Relaxed surfaces of B2O3 (Imm2)

Miller indices refer to the conventional cell with roughly a = 2.5 Å, b = 7.4 Å, c = 3.7 Å. A slab's termination, or an adsorbate's site, needn't be the most stable one. Unless it was free, the lattice is the bulk crystal's, which may come from another functional.

A (100) slab (18 B and 27 O atoms), relaxed in r2SCAN:
45
Lattice="3.823 0 0 0 7.7244 0 0 0 23.1516" pbc="T T F"
O 3.71 0 6.153
O 1.128 1.994 6.646
O 1.128 5.73 6.646
B 0.084 1.181 6.805
B 0.084 6.543 6.805
O 2.318 3.862 7.584
B 1.849 2.574 7.742
B 1.849 5.15 7.742
O 3.04 1.546 7.909
O 3.04 6.179 7.909
O 0.608 0 9.001
B 0.041 1.281 9.12
O 1.14 2.327 9.105
O 1.14 5.397 9.105
B 0.041 6.444 9.12
O 3.072 1.531 10.347
B 1.958 2.61 10.316
O 2.537 3.862 10.286
B 1.958 5.115 10.316
O 3.072 6.193 10.347
O 0.629 0 11.576
B 0.061 1.261 11.576
O 1.167 2.331 11.576
O 1.167 5.393 11.576
B 0.061 6.463 11.576
O 3.072 1.531 12.804
B 1.958 2.61 12.835
B 1.958 5.115 12.835
O 3.072 6.193 12.804
O 2.537 3.862 12.866
B 0.041 1.281 14.031
O 1.14 2.327 14.046
O 1.14 5.397 14.046
B 0.041 6.444 14.031
O 0.608 0 14.151
O 3.04 1.546 15.242
O 3.04 6.179 15.242
B 1.849 2.574 15.41
B 1.849 5.15 15.41
O 2.318 3.862 15.567
B 0.084 1.181 16.346
B 0.084 6.543 16.346
O 1.128 1.994 16.506
O 1.128 5.73 16.506
O 3.71 0 16.999

A (110) slab (12 B and 18 O atoms), relaxed in r2SCAN:
30
Lattice="3.823 0 0 -1.9115 4.0583 0 0 0 26.4616" pbc="T T F"
O -0.849 2.03 6.687
O 0.351 0.127 7.043
B 2.078 2.89 7.182
B -0.108 1.301 7.607
O 1.098 2.261 8.078
O 3.019 1.103 8.98
B 1.91 2.1 9.323
O -1.328 3.325 9.634
B 0.011 0.456 10.048
O 1.121 1.458 10.409
O 3.043 0.326 11.333
B 1.936 1.33 11.667
O 2.494 2.532 12.039
B 1.938 3.73 12.427
O 1.136 0.673 12.76
O 1.136 3.615 13.701
B 1.938 0.558 14.034
O 2.494 1.756 14.422
B 1.936 2.958 14.795
O -0.78 3.963 15.128
O 1.121 2.831 16.053
B 0.011 3.832 16.414
O 2.495 0.963 16.827
B 1.91 2.189 17.139
O -0.804 3.186 17.482
O 1.098 2.028 18.384
B -0.108 2.987 18.855
B 2.078 1.399 19.279
O 2.263 0.103 19.418
O -0.849 2.258 19.774
